Relaxed point defects in Sn3O4 (P21/c)

Each is one defect in a periodic cell, named by the atoms that it adds and removes. Nearby atoms may have rearranged, and its site needn't be the most stable one. Unless it was free, the lattice is the bulk crystal's, which may come from another functional.

One interstitial H atom (HO32Sn24, charge -1), relaxed in r2SCAN+rVV10:
57
Lattice="0 -9.6865 0 7.6651 -4.8433 5.7166 -8.6182 -4.8433 5.745" pbc="T T T"
O 0.736 -8.233 1.314
O 0.729 -3.392 1.303
O -0.91 -5.862 1.517
O -0.889 -10.635 1.579
O -1.969 -3.411 2.81
Sn -0.207 -12.097 2.877
O 1.676 -11.215 2.875
O -2.121 -8.164 2.866
Sn -0.238 -7.27 2.859
O 1.629 -6.349 2.906
Sn -5.755 -9.712 4.089
Sn 2.322 -9.652 4.073
Sn -5.794 -4.837 4.055
Sn 2.372 -4.836 4.13
O 0.426 -8.732 4.155
O 0.511 -3.825 4.202
Sn -3.142 -12.073 4.386
O -1.217 -11.134 4.421
O -1.177 -6.283 4.408
Sn 5.154 -12.071 4.513
Sn 5.132 -7.226 4.509
Sn -3.041 -7.278 4.559
Sn -8.574 -14.516 5.75
Sn -0.512 -14.492 5.692
O -2.41 -13.612 5.662
O 5.84 -13.626 5.703
O 1.386 -10.568 5.729
Sn -8.566 -9.686 5.746
Sn -0.51 -9.691 5.735
O 5.824 -8.819 5.662
O 1.365 -5.73 5.749
O -6.677 -10.577 5.776
O -2.365 -8.781 5.797
O -6.696 -5.719 5.757
H -3.674 -11.049 5.969
Sn 2.08 -12.14 6.884
Sn -6.017 -7.28 6.945
Sn 2.1 -7.252 6.946
O 0.19 -13.059 7.006
Sn -6.001 -12.099 7.018
O 0.231 -8.225 7.01
O -1.415 -15.463 7.264
Sn 4.901 -9.704 7.346
Sn 4.878 -14.551 7.356
Sn -3.287 -14.491 7.364
O -1.339 -10.603 7.38
Sn -3.294 -9.812 7.48
O 1.143 -16.041 8.592
O -2.564 -12.965 8.568
Sn -0.675 -12.111 8.615
O 1.219 -11.269 8.607
O -2.592 -8.08 8.565
Sn -0.719 -7.257 8.559
O 0.039 -13.561 9.905
O -0.014 -8.73 9.863
O -1.579 -15.969 10.161
O -1.587 -11.165 10.207

One interstitial H atom (HO32Sn24, atomic moments summing to 0.7 μB), loosely relaxed in r2SCAN+rVV10:
57
Lattice="0 -9.6865 0 7.6651 -4.8433 5.7166 -8.6182 -4.8433 5.745" pbc="T T T"
O 0.699 -8.234 1.298
O 0.718 -3.391 1.3
O -0.917 -5.832 1.543
O -0.899 -10.646 1.58
O -2.046 -3.351 2.839
Sn -0.207 -12.097 2.869
O 1.673 -11.22 2.869
O -2.12 -8.144 2.867
Sn -0.237 -7.263 2.862
O 1.639 -6.371 2.875
Sn -5.787 -9.676 4.072
Sn 2.336 -9.659 4.058
O 0.442 -8.729 4.148
Sn -5.791 -4.826 4.062
Sn 2.353 -4.829 4.064
O 0.483 -3.844 4.182
O -1.192 -11.136 4.432
O -1.159 -6.279 4.424
Sn -3.04 -12.128 4.486
Sn 5.136 -12.082 4.532
Sn -3.033 -7.244 4.549
Sn 5.126 -7.24 4.519
Sn -8.592 -14.529 5.746
Sn -0.47 -14.517 5.721
O -2.373 -13.642 5.712
O 5.807 -13.649 5.711
O 1.405 -10.569 5.723
Sn -8.586 -9.686 5.747
Sn -0.475 -9.679 5.731
O 5.808 -8.811 5.689
O 1.415 -5.719 5.733
O -6.698 -10.57 5.756
O -2.342 -8.774 5.757
O -6.7 -5.717 5.751
H -3.736 -11.061 5.917
Sn 2.095 -12.127 6.901
Sn -6.023 -7.278 6.938
Sn 2.112 -7.263 6.925
O 0.21 -13.062 7.016
Sn -6.045 -12.129 6.961
O 0.238 -8.222 7.015
O -1.388 -15.481 7.291
O -1.356 -10.612 7.343
Sn -3.268 -14.532 7.415
Sn 4.878 -14.545 7.39
Sn -3.256 -9.718 7.423
Sn 4.879 -9.706 7.36
O 1.18 -16.06 8.598
O -2.573 -12.963 8.574
Sn -0.684 -12.101 8.605
O 1.209 -11.242 8.606
O -2.585 -8.112 8.581
Sn -0.696 -7.261 8.583
O 0.008 -13.557 9.896
O -0.013 -8.729 9.877
O -1.6 -15.979 10.163
O -1.605 -11.152 10.187

One interstitial H atom (HO64Sn48, charge +1), loosely relaxed in r2SCAN+rVV10:
113
Lattice="8.1417 9.6865 -0.0142 -8.1417 9.6865 0.0142 7.1886 0 11.4473" pbc="T T T"
Sn 0.002 0.023 0.02
O 1.872 4.002 0.034
O 1.882 8.816 0
O 6.245 10.53 -0.011
O 1.877 13.648 0.003
O -6.248 8.862 0.069
Sn 2.55 16.914 1.133
O 0.638 1.564 1.242
Sn 2.556 2.434 1.197
Sn 2.559 7.258 1.19
Sn 2.563 12.088 1.181
O 0.644 16.018 1.231
O 0.669 6.328 1.274
O 0.675 11.153 1.263
O -0.972 3.989 1.56
Sn -2.876 4.909 1.624
O -0.924 8.741 1.574
O -0.92 13.577 1.576
Sn -2.804 9.679 1.661
Sn 5.348 9.696 1.703
Sn -2.815 14.504 1.66
O 7.362 8.902 1.789
Sn -0.284 2.56 2.793
O -2.158 6.426 2.844
O 6.007 6.408 2.798
O -2.135 11.241 2.84
O 5.985 11.33 2.807
O 1.64 3.272 2.927
Sn -0.25 7.278 2.861
O 1.644 8.138 2.881
Sn -0.24 12.101 2.854
O 1.657 12.962 2.875
Sn -0.223 16.87 2.874
O 1.708 17.718 2.906
H 8.041 9.82 3.148
O 8.431 10.42 3.859
Sn 2.329 4.876 4.058
O 0.427 5.794 4.135
Sn 2.318 9.702 4.061
O 0.433 10.639 4.148
Sn 2.351 14.501 4.075
O 0.454 15.427 4.142
Sn 2.458 19.239 4.062
O -1.16 13.054 4.441
Sn -3.041 7.281 4.548
Sn 5.093 7.253 4.517
O 7.015 8.143 4.469
O -1.168 8.224 4.455
Sn -3.043 12.126 4.532
O 7.046 13.021 4.479
Sn 5.126 12.133 4.565
Sn -0.464 4.863 5.745
O 5.773 5.688 5.684
O 9.558 8.82 5.715
Sn -0.482 9.693 5.74
O 5.786 10.504 5.662
O -2.372 10.563 5.719
Sn -0.476 14.504 5.737
O 5.778 15.403 5.694
O 1.433 4.002 5.758
O 1.403 8.817 5.751
Sn 7.655 9.611 5.753
O 1.413 13.634 5.757
Sn 10.231 7.236 6.918
Sn 2.089 7.267 6.94
O 8.342 11.163 6.897
Sn 2.09 12.084 6.947
Sn 10.252 12.104 6.897
O 0.2 6.328 7.026
O 8.339 6.312 6.982
O 0.201 11.154 7.024
O 6.738 3.879 7.303
O -1.399 8.744 7.334
O 6.72 8.718 7.321
O 6.743 13.575 7.287
Sn 4.851 4.821 7.38
Sn -3.287 9.68 7.41
Sn 4.828 9.668 7.369
Sn 4.861 14.528 7.394
O 5.525 11.232 8.529
Sn 7.419 12.086 8.541
O 5.528 1.55 8.584
Sn 7.418 2.422 8.592
O 5.533 6.385 8.55
Sn 7.42 7.252 8.581
O 1.173 8.144 8.636
O 9.305 8.139 8.575
O 9.307 12.947 8.576
O 1.169 12.975 8.628
O 5.536 16.103 8.566
Sn 7.424 16.97 8.605
Sn 10.002 4.845 9.788
Sn 1.849 9.719 9.796
Sn 9.991 9.696 9.763
O 8.095 10.625 9.824
Sn 9.982 14.521 9.756
O 8.117 5.802 9.85
O -0.047 10.638 9.881
O 8.103 15.475 9.854
O 6.5 13.047 10.132
O 6.495 3.384 10.174
Sn 4.598 7.304 10.205
O 6.498 8.215 10.155
Sn 4.612 12.112 10.228
O 6.514 17.885 10.238
Sn 4.613 2.424 10.271
Sn 4.608 16.963 10.254
Sn 7.166 4.887 11.419
O 5.277 5.766 11.403
Sn 7.181 9.685 11.428
O 5.291 10.557 11.414
Sn 7.173 14.508 11.42
O 5.281 15.382 11.414

Sb in place of one Sn atom (O32SbSn23, charge -1), loosely relaxed in r2SCAN+rVV10:
56
Lattice="0 -9.6865 0 7.6651 -4.8433 5.7166 -8.6182 -4.8433 5.745" pbc="T T T"
Sn 0.043 -4.861 0.04
O 0.601 -8.151 1.204
O 0.725 -3.337 1.326
O -0.894 -10.61 1.599
O -0.941 -5.76 1.6
Sn -0.235 -7.233 2.843
O -2.084 -3.283 2.821
Sn -0.204 -12.071 2.891
O 1.713 -11.157 2.925
O -2.108 -8.136 2.857
O 1.639 -6.374 2.877
Sb 2.416 -9.419 3.8
Sn -5.806 -9.719 4.146
O 0.507 -8.736 4.109
Sn -5.813 -4.784 4.076
Sn 2.346 -4.84 4.053
O 0.469 -3.873 4.164
O -1.176 -11.123 4.427
Sn -3.06 -12.098 4.479
Sn 5.078 -12.087 4.502
Sn 5.114 -7.283 4.486
O -1.121 -6.329 4.469
Sn -3.013 -7.261 4.556
Sn -0.437 -14.533 5.744
O 5.738 -13.674 5.677
O -2.32 -13.639 5.677
Sn -0.43 -9.712 5.743
O -2.331 -8.835 5.716
O 5.838 -8.788 5.694
Sn 7.639 -4.833 5.701
O -6.714 -10.577 5.824
O 1.324 -10.635 5.811
O -6.735 -5.656 5.791
O 1.447 -5.726 5.75
Sn 2.101 -12.091 6.931
Sn -6.015 -12.325 7.012
O 0.202 -8.185 6.987
Sn 2.111 -7.306 6.955
Sn -6.028 -7.221 6.951
O 0.237 -13.104 7.061
O -1.415 -15.484 7.294
Sn -3.286 -14.513 7.331
O -1.38 -10.644 7.342
Sn 4.831 -9.647 7.336
Sn 4.858 -14.541 7.397
Sn -3.266 -9.726 7.396
Sn -0.727 -16.935 8.592
O 1.144 -16.069 8.63
O -2.575 -12.996 8.555
Sn -0.683 -12.12 8.615
O -2.613 -8.123 8.553
O 1.204 -11.269 8.686
O -0.072 -8.767 9.832
O -0.018 -13.577 9.916
O -1.641 -16.003 10.191
O -1.645 -11.167 10.185

Sb in place of one Sn atom (O32SbSn23, atomic moments summing to 0.5 μB), loosely relaxed in r2SCAN+rVV10:
56
Lattice="0 -9.6865 0 7.6651 -4.8433 5.7166 -8.6182 -4.8433 5.745" pbc="T T T"
O 0.665 -8.235 1.272
O 0.712 -3.393 1.327
O -0.958 -5.816 1.547
O -0.915 -10.664 1.553
Sn -0.24 -7.255 2.834
O -2.128 -3.324 2.833
O 1.656 -11.197 2.927
O -2.088 -8.187 2.874
O 1.629 -6.377 2.858
Sn -0.255 -2.434 2.864
Sn 2.325 -4.834 4.048
Sn -5.816 -9.697 4.08
Sb 2.313 -9.656 4.067
Sn -5.809 -4.823 4.078
O 0.5 -8.729 4.16
O 0.446 -3.868 4.17
O -1.21 -11.114 4.389
O -1.138 -6.329 4.438
Sn -3.076 -12.122 4.498
Sn 5.098 -12.088 4.504
Sn 5.099 -7.278 4.476
Sn -3.035 -7.249 4.521
O 1.337 -10.633 5.643
O -2.336 -13.641 5.704
O 5.767 -13.642 5.703
Sn -0.517 -9.695 5.719
O -2.386 -8.808 5.728
O 5.813 -8.784 5.7
O -6.761 -5.741 5.74
O 1.42 -5.739 5.73
Sn -0.465 -4.86 5.732
O -6.729 -10.587 5.765
Sn -8.605 -9.694 5.752
Sn 2.091 -12.117 6.92
Sn -6.042 -7.257 6.945
Sn 2.096 -7.294 6.936
O 0.232 -13.107 7.043
Sn -6.044 -12.181 6.957
O 0.205 -8.251 7.002
O -1.426 -15.521 7.271
Sn -3.301 -14.544 7.349
O -1.416 -10.677 7.284
Sn 4.812 -9.69 7.328
Sn 4.866 -14.559 7.385
Sn -3.298 -9.72 7.411
O 1.134 -16.062 8.59
O -2.578 -13.026 8.568
Sn -0.709 -12.12 8.589
O 1.16 -11.203 8.575
O -2.602 -8.16 8.581
Sn -0.727 -7.274 8.578
O -0.012 -13.542 9.917
O -0.035 -8.729 9.871
O -1.67 -11.129 10.13
O -1.639 -15.984 10.156
Sn -0.969 -9.687 11.436

Sb in place of one Sn atom (O64SbSn47, charge +1), relaxed in r2SCAN+rVV10:
112
Lattice="8.1417 9.6865 -0.0142 -8.1417 9.6865 0.0142 7.1886 0 11.4473" pbc="T T T"
O 1.88 3.967 0.012
O -6.256 8.811 0.029
O 1.885 8.809 0.004
O 1.89 13.663 0.012
Sn 2.572 2.416 1.178
Sn 2.57 7.254 1.189
Sn 2.573 12.098 1.185
Sn 2.571 16.933 1.154
O 0.695 1.438 1.304
O 0.684 6.307 1.283
O 0.687 11.154 1.278
O 0.69 16.007 1.295
O -0.921 3.895 1.571
O -0.922 8.731 1.58
O 7.224 8.72 1.567
O -0.915 13.584 1.584
Sn -2.81 4.839 1.667
Sn -2.795 9.68 1.683
Sn 5.336 9.677 1.655
Sn -2.817 14.504 1.653
Sn -0.237 2.442 2.839
O 5.978 6.383 2.839
Sn 7.852 7.235 2.835
O 1.663 3.263 2.897
O -2.133 6.399 2.852
Sn -0.236 7.266 2.862
O 1.651 8.136 2.877
O -2.119 11.247 2.852
O 6.049 11.216 2.851
Sn -0.227 12.113 2.859
O 1.658 12.986 2.873
O 1.624 17.858 2.898
Sn 2.328 4.858 4.057
O 0.439 5.794 4.143
Sb 10.357 9.621 4.065
Sn 2.329 9.7 4.056
O 0.444 10.649 4.149
O 8.615 10.6 4.13
Sn 2.33 14.544 4.051
O 0.443 15.505 4.143
O -1.163 8.224 4.442
O 6.98 8.224 4.43
O 7.013 13.038 4.438
O -1.154 13.078 4.441
Sn -3.039 7.279 4.537
Sn 5.078 7.27 4.537
Sn -3.017 12.137 4.542
Sn 5.105 12.124 4.511
O 1.413 3.967 5.741
Sn -0.473 4.842 5.731
Sn 7.666 4.854 5.715
O 5.777 5.72 5.708
O 1.407 8.811 5.74
O 9.554 8.794 5.69
Sn -0.476 9.689 5.729
Sn 7.612 9.677 5.738
O -2.371 10.559 5.711
O 5.757 10.561 5.706
O 1.411 13.672 5.74
O 5.775 15.402 5.695
Sn 2.089 7.254 6.922
Sn 2.088 12.101 6.915
Sn 10.229 12.104 6.911
O 0.204 6.304 7.015
O 8.351 6.322 6.996
Sn 10.249 7.214 6.956
O 8.343 11.13 6.984
O 0.203 11.154 7.014
O 6.747 3.891 7.292
O -1.399 8.729 7.307
O 6.72 8.719 7.302
O 6.744 13.561 7.287
Sn 4.857 4.829 7.39
Sn -3.279 9.674 7.409
Sn 4.827 9.682 7.404
Sn 4.864 14.51 7.39
O 5.537 1.552 8.567
Sn 7.427 2.427 8.581
O 5.534 6.39 8.572
Sn -0.717 7.266 8.594
Sn 7.421 7.264 8.588
O 1.172 8.138 8.609
O 9.308 8.156 8.573
O 5.528 11.235 8.573
Sn 7.419 12.099 8.577
O 1.176 12.981 8.606
O 9.309 12.969 8.588
O 5.538 16.077 8.564
Sn 10.002 4.847 9.777
Sn 1.851 9.705 9.78
Sn 9.996 9.706 9.778
Sn 9.993 14.537 9.764
O 8.118 5.804 9.861
O -0.034 10.65 9.886
O 8.105 10.64 9.858
O 8.112 15.493 9.872
O 6.505 3.387 10.16
O 6.5 8.223 10.162
O 6.504 13.064 10.158
O 6.503 17.909 10.16
Sn 4.621 2.439 10.254
Sn 4.614 7.281 10.254
Sn 4.616 12.121 10.263
Sn 4.62 16.962 10.251
Sn 7.185 4.857 11.437
O 5.298 5.727 11.435
Sn 7.189 9.687 11.444
Sn 15.324 9.684 11.426
O 5.296 10.558 11.442
O 13.45 10.571 11.427
Sn 7.189 14.528 11.443
O 5.309 15.413 11.441

As in place of one Sn atom (AsO32Sn23, charge +1), loosely relaxed in r2SCAN+rVV10:
56
Lattice="0 -9.6865 0 7.6651 -4.8433 5.7166 -8.6182 -4.8433 5.745" pbc="T T T"
O 0.7 -8.234 1.284
O 0.711 -3.34 1.317
O -0.92 -10.651 1.568
O -0.907 -5.765 1.582
Sn -0.223 -7.248 2.825
O -2.076 -8.162 2.87
O 1.662 -6.42 2.896
O -2.179 -3.302 2.857
Sn -0.309 -2.446 2.856
O 1.577 -11.122 2.951
Sn 2.327 -4.822 4.037
As 2.033 -9.815 4.082
Sn -5.799 -9.686 4.067
O 0.501 -8.83 4.121
Sn -5.804 -4.819 4.052
O 0.43 -3.876 4.14
O -1.188 -11.143 4.445
Sn 5.121 -12.061 4.533
Sn -3.015 -7.238 4.528
Sn 5.119 -7.243 4.508
O -1.093 -6.369 4.468
Sn -3.074 -12.114 4.566
O 1.41 -10.563 5.618
O -2.366 -13.685 5.715
O 5.787 -13.637 5.711
Sn -8.599 -9.657 5.744
O -2.399 -8.805 5.733
O 5.794 -8.789 5.71
O -6.723 -5.716 5.745
O 1.433 -5.693 5.741
Sn -0.466 -4.849 5.729
O -6.712 -10.535 5.774
Sn -0.548 -9.689 5.752
Sn 2.114 -12.152 6.923
Sn -6.036 -12.118 6.936
Sn 2.099 -7.27 6.912
Sn -6.031 -7.235 6.948
O 0.221 -13.052 6.998
O 0.21 -8.239 6.986
O -1.383 -15.492 7.306
O -1.422 -10.653 7.315
Sn -3.266 -14.55 7.425
Sn 4.869 -14.54 7.384
Sn -3.306 -9.687 7.443
Sn 4.843 -9.7 7.36
O 1.175 -11.192 8.54
O 1.177 -16.085 8.599
O -2.573 -12.988 8.586
Sn -0.699 -12.104 8.592
O -2.598 -8.125 8.593
Sn -0.708 -7.266 8.592
O 0.002 -13.537 9.897
O -0.023 -8.727 9.873
O -1.61 -15.972 10.177
O -1.633 -11.138 10.165
Sn -0.95 -9.679 11.449

As in place of one Sn atom (AsO32Sn23, charge -1), loosely relaxed in r2SCAN+rVV10:
56
Lattice="0 -9.6865 0 7.6651 -4.8433 5.7166 -8.6182 -4.8433 5.745" pbc="T T T"
Sn 0.027 -4.875 0.065
O 0.55 -8.146 1.172
O 0.719 -3.35 1.368
O -0.933 -10.632 1.58
O -0.966 -5.779 1.615
Sn -0.245 -7.26 2.841
Sn -0.232 -12.061 2.898
O 1.663 -11.059 2.895
O -2.113 -8.161 2.88
O 1.609 -6.366 2.854
O -2.104 -3.29 2.858
As 2.256 -9.416 3.618
Sn 2.321 -4.835 4.029
O 0.558 -8.784 4.073
Sn -5.846 -4.8 4.067
Sn -5.818 -9.737 4.176
O 0.459 -3.84 4.188
O -1.182 -11.109 4.435
Sn -3.06 -12.095 4.523
Sn 5.053 -12.069 4.508
Sn 5.079 -7.317 4.5
O -1.111 -6.345 4.47
Sn -2.998 -7.288 4.589
Sn -0.454 -14.54 5.748
O 5.705 -13.672 5.681
O -2.338 -13.647 5.705
O -2.295 -8.852 5.738
O 5.813 -8.797 5.73
O 1.433 -5.73 5.732
Sn 7.602 -4.835 5.687
O -6.742 -10.611 5.83
Sn -0.389 -9.741 5.765
O -6.763 -5.653 5.785
O 1.342 -10.664 5.905
Sn 2.092 -7.294 6.948
Sn -6.053 -12.373 7.047
Sn 2.099 -12.148 6.971
O 0.198 -8.186 6.987
Sn -6.045 -7.197 6.959
O 0.221 -13.154 7.104
O -1.442 -15.514 7.279
Sn -3.304 -14.53 7.358
Sn 4.829 -14.537 7.398
O -1.372 -10.676 7.352
Sn -3.247 -9.738 7.41
Sn 4.818 -9.661 7.378
Sn -0.745 -16.941 8.592
O 1.133 -16.066 8.624
O -2.584 -13.035 8.589
Sn -0.697 -12.142 8.64
O -2.627 -8.131 8.572
O 1.196 -11.31 8.725
O -0.097 -8.779 9.817
O -0.023 -13.569 9.967
O -1.654 -15.988 10.186
O -1.685 -11.17 10.182

W in place of one Sn atom (O32Sn23W, charge +2), loosely relaxed in r2SCAN+rVV10:
56
Lattice="0 -9.6865 0 7.6651 -4.8433 5.7166 -8.6182 -4.8433 5.745" pbc="T T T"
O 0.642 -8.284 1.196
O 0.705 -3.403 1.306
O -0.752 -10.612 1.502
O -0.91 -5.84 1.554
O -2.102 -8.152 2.831
O 1.653 -6.42 2.845
O -2.079 -3.241 2.81
Sn -0.176 -12.134 2.898
O 1.699 -11.256 2.894
Sn -0.226 -7.26 2.876
Sn -5.836 -9.673 4.029
Sn -5.845 -4.813 4.038
Sn 2.352 -9.675 4.078
O 0.461 -8.734 4.133
Sn 2.347 -4.875 4.071
O 0.477 -3.901 4.172
O -1.146 -11.11 4.395
O -1.164 -6.3 4.432
Sn -3.016 -12.072 4.506
Sn 5.102 -12.066 4.51
Sn 5.077 -7.274 4.55
Sn -3.043 -7.247 4.526
W -8.616 -14.527 5.743
O 5.92 -13.697 5.656
O -2.355 -13.624 5.702
O -6.727 -10.557 5.733
O 1.416 -10.56 5.749
Sn -0.475 -9.685 5.726
O -2.366 -8.811 5.705
O 5.782 -8.812 5.722
Sn -0.475 -4.841 5.728
O -6.87 -5.672 5.796
O 1.407 -5.743 5.753
Sn -6.022 -12.092 6.908
Sn 2.093 -12.123 6.929
Sn -6.048 -7.304 6.944
Sn 2.066 -7.298 6.947
O 0.216 -13.07 7.025
O 0.195 -8.258 7.056
O -1.425 -15.466 7.286
O -1.409 -10.635 7.32
Sn 4.898 -14.554 7.414
Sn -3.294 -14.493 7.385
Sn -3.302 -9.696 7.376
Sn 4.888 -9.696 7.424
O 1.131 -16.13 8.644
O -2.601 -12.948 8.61
Sn -0.722 -12.108 8.58
O 1.155 -11.217 8.624
O -2.649 -8.112 8.557
Sn -0.772 -7.237 8.556
O -0.038 -13.529 9.901
O -0.196 -8.762 9.949
O -1.649 -15.97 10.151
O -1.59 -11.087 10.256
Sn -0.95 -14.529 11.458

W in place of one Sn atom (O32Sn23W, atomic moments summing to 1.8 μB), loosely relaxed in r2SCAN+rVV10:
56
Lattice="0 -9.6865 0 7.6651 -4.8433 5.7166 -8.6182 -4.8433 5.745" pbc="T T T"
O 0.656 -8.279 1.243
O 0.701 -3.404 1.301
O -0.889 -10.642 1.542
O -0.936 -5.819 1.551
Sn -0.256 -7.278 2.848
O 1.626 -6.409 2.843
O -2.118 -3.28 2.844
Sn -0.226 -12.098 2.856
O 1.667 -11.237 2.871
O -2.144 -8.136 2.857
Sn 2.31 -4.836 4.02
Sn -5.804 -9.689 4.075
Sn 2.338 -9.678 4.058
O 0.447 -8.732 4.141
Sn -5.815 -4.815 4.053
O 0.44 -3.874 4.153
O -1.165 -11.132 4.426
O -1.161 -6.298 4.431
Sn -3.04 -12.097 4.536
Sn 5.109 -12.11 4.545
Sn -3.047 -7.236 4.546
Sn 5.101 -7.232 4.528
O 5.801 -13.67 5.723
O -2.358 -13.645 5.733
O -6.743 -10.596 5.738
O 1.411 -10.57 5.732
Sn -0.474 -9.685 5.727
O -2.359 -8.799 5.722
O 5.795 -8.773 5.716
O -6.75 -5.701 5.731
O 1.41 -5.724 5.72
Sn -0.474 -4.841 5.727
Sn -6.049 -12.136 6.927
Sn 2.099 -12.133 6.91
Sn -6.057 -7.261 6.91
Sn 2.092 -7.273 6.917
O 0.213 -13.072 7.024
O 0.216 -8.237 7.028
O -1.388 -15.495 7.302
O -1.395 -10.637 7.313
Sn 4.866 -14.555 7.402
Sn -3.258 -14.532 7.434
Sn -3.286 -9.691 7.396
Sn 4.856 -9.68 7.378
O 1.17 -16.09 8.61
O -2.574 -12.959 8.611
Sn -0.691 -12.091 8.607
O 1.196 -11.233 8.598
O -2.615 -8.132 8.582
Sn -0.722 -7.271 8.598
O -0.012 -13.55 9.903
O -0.06 -8.728 9.912
O -1.649 -15.967 10.154
O -1.604 -11.09 10.211
Sn -0.95 -14.528 11.458
W -0.951 -9.685 11.458

W in place of one Sn atom (O32Sn23W, charge +1, atomic moments summing to 0.9 μB), loosely relaxed in r2SCAN+rVV10:
56
Lattice="0 -9.6865 0 7.6651 -4.8433 5.7166 -8.6182 -4.8433 5.745" pbc="T T T"
O 0.632 -8.286 1.204
O 0.694 -3.394 1.294
O -0.857 -10.615 1.539
O -0.924 -5.837 1.55
O -2.127 -8.146 2.846
O 1.627 -6.416 2.837
O -2.106 -3.265 2.834
Sn -0.211 -12.105 2.869
O 1.676 -11.238 2.873
Sn -0.25 -7.269 2.865
Sn -5.818 -9.676 4.047
Sn -5.809 -4.808 4.039
Sn 2.318 -4.847 4.031
Sn 2.343 -9.676 4.061
O 0.449 -8.735 4.128
O 0.45 -3.882 4.155
O -1.16 -11.122 4.416
O -1.169 -6.298 4.432
Sn -3.03 -12.09 4.532
Sn 5.113 -12.1 4.542
Sn 5.098 -7.253 4.546
Sn -3.05 -7.246 4.537
O 5.84 -13.705 5.703
O -2.356 -13.639 5.73
O -6.736 -10.576 5.732
O 1.413 -10.565 5.733
Sn -0.474 -9.685 5.726
O -2.361 -8.805 5.721
O 5.788 -8.793 5.723
O 1.408 -5.73 5.724
Sn -0.474 -4.841 5.727
O -6.788 -5.665 5.752
Sn -6.045 -12.115 6.91
Sn 2.102 -12.124 6.917
Sn -6.061 -7.27 6.913
Sn 2.082 -7.279 6.921
O 0.221 -13.072 7.023
O 0.211 -8.247 7.036
O -1.398 -15.486 7.3
O -1.396 -10.635 7.325
Sn 4.861 -14.561 7.416
Sn -3.266 -14.521 7.424
Sn -3.291 -9.694 7.393
Sn 4.87 -9.694 7.407
O 1.158 -16.106 8.62
O -2.576 -12.952 8.618
Sn -0.698 -12.1 8.589
O 1.179 -11.223 8.608
O -2.624 -8.132 8.581
Sn -0.737 -7.265 8.585
O -0.025 -13.532 9.904
O -0.091 -8.756 9.914
O -1.642 -15.977 10.161
O -1.579 -11.083 10.249
Sn -0.951 -14.528 11.458
W -0.951 -9.684 11.459

W in place of one Sn atom (O32Sn23W, charge -2, atomic moments summing to 1.6 μB), loosely relaxed in r2SCAN+rVV10:
56
Lattice="0 -9.6865 0 7.6651 -4.8433 5.7166 -8.6182 -4.8433 5.745" pbc="T T T"
O 0.682 -8.222 1.228
O 0.689 -3.352 1.277
O -0.899 -10.584 1.549
O -0.88 -5.823 1.652
Sn -0.194 -12.063 2.83
O 1.752 -11.174 2.766
O -2.066 -3.262 2.834
O -1.975 -8.241 2.929
Sn -0.109 -7.362 2.9
O 1.689 -6.381 2.853
Sn -5.873 -9.634 4.122
Sn 2.456 -4.874 4.063
Sn -5.853 -4.778 4.071
O 0.771 -8.892 4.167
O 0.528 -3.829 4.152
W 2.519 -10.159 4.273
Sn 4.359 -7.933 4.319
Sn 4.931 -11.89 4.429
O -1.07 -11.109 4.421
Sn -2.972 -12.052 4.506
Sn -2.937 -7.237 4.528
O -0.998 -6.388 4.493
O -2.28 -13.623 5.633
Sn -0.409 -14.494 5.726
O 5.707 -13.455 5.698
Sn 7.6 -9.678 5.747
Sn -0.397 -9.642 5.728
O -2.304 -8.789 5.737
O -6.806 -5.673 5.717
O -6.792 -10.568 5.764
O 5.721 -8.834 5.76
O 1.479 -5.681 5.765
O 1.51 -10.53 5.952
Sn -6.045 -7.251 6.795
Sn -6.043 -12.169 6.917
O 0.213 -8.167 7.033
Sn 2.128 -7.256 6.981
O 0.188 -13.066 7.095
Sn 2.092 -12.165 7.123
O -1.44 -15.487 7.234
O -1.385 -10.66 7.243
Sn -3.367 -14.565 7.261
Sn 4.876 -14.502 7.327
Sn -3.248 -9.717 7.448
Sn 4.882 -9.735 7.446
O -2.673 -13.085 8.528
Sn -0.775 -16.874 8.584
O 1.093 -15.962 8.597
O -2.669 -8.069 8.575
Sn -0.86 -12.087 8.662
O 1.082 -11.214 8.692
O -0.094 -13.53 9.941
O -0.035 -8.599 9.873
O -1.75 -10.966 10.046
O -1.739 -15.922 10.154
Sn -1.053 -9.633 11.351

W in place of one Sn atom (O32Sn23W, charge -4), loosely relaxed in r2SCAN+rVV10:
56
Lattice="0 -9.6865 0 7.6651 -4.8433 5.7166 -8.6182 -4.8433 5.745" pbc="T T T"
Sn -0.038 -4.823 0.056
O 0.698 -8.232 1.235
O 0.747 -3.374 1.331
O -0.926 -10.596 1.506
O -0.911 -5.853 1.624
Sn -0.2 -12.059 2.827
O 1.658 -11.071 2.759
O 1.642 -6.355 2.841
O -2.055 -3.284 2.817
O -2.003 -8.244 2.917
Sn -0.125 -7.379 2.897
Sn -5.856 -9.645 4.149
Sn 2.476 -4.91 4.082
Sn -5.802 -4.76 4.107
O 0.733 -8.875 4.153
O 0.541 -3.827 4.175
W 2.663 -10.256 4.333
Sn 4.24 -8.022 4.337
O -1.095 -11.101 4.403
Sn -2.99 -12.084 4.458
Sn 4.89 -11.77 4.455
Sn -2.944 -7.226 4.53
O -1.009 -6.383 4.485
O -2.245 -13.603 5.632
Sn -0.392 -14.502 5.733
O 5.714 -13.433 5.681
Sn -0.382 -9.63 5.695
O -2.295 -8.784 5.733
O -6.812 -5.689 5.716
O -6.769 -10.573 5.792
O 5.83 -8.709 5.78
O 1.48 -5.722 5.776
O 1.509 -10.575 5.93
Sn -6.012 -7.177 6.914
Sn -6.003 -12.198 6.973
O 0.236 -8.178 7.037
Sn 2.171 -7.305 7.003
O 0.232 -13.09 7.116
Sn 2.131 -12.155 7.134
O -1.449 -15.502 7.212
O -1.332 -10.669 7.218
Sn -3.367 -14.524 7.268
Sn 4.862 -14.489 7.277
Sn 4.827 -9.734 7.302
Sn -3.191 -9.732 7.493
O -2.608 -13.084 8.512
Sn -0.766 -16.866 8.59
O 1.07 -15.921 8.6
O -2.617 -8.08 8.582
Sn -0.825 -12.09 8.664
O 1.116 -11.198 8.704
O 0.011 -8.568 9.894
O -0.047 -13.496 9.976
O -1.728 -10.89 9.975
O -1.715 -15.883 10.143
Sn -1.044 -9.614 11.339
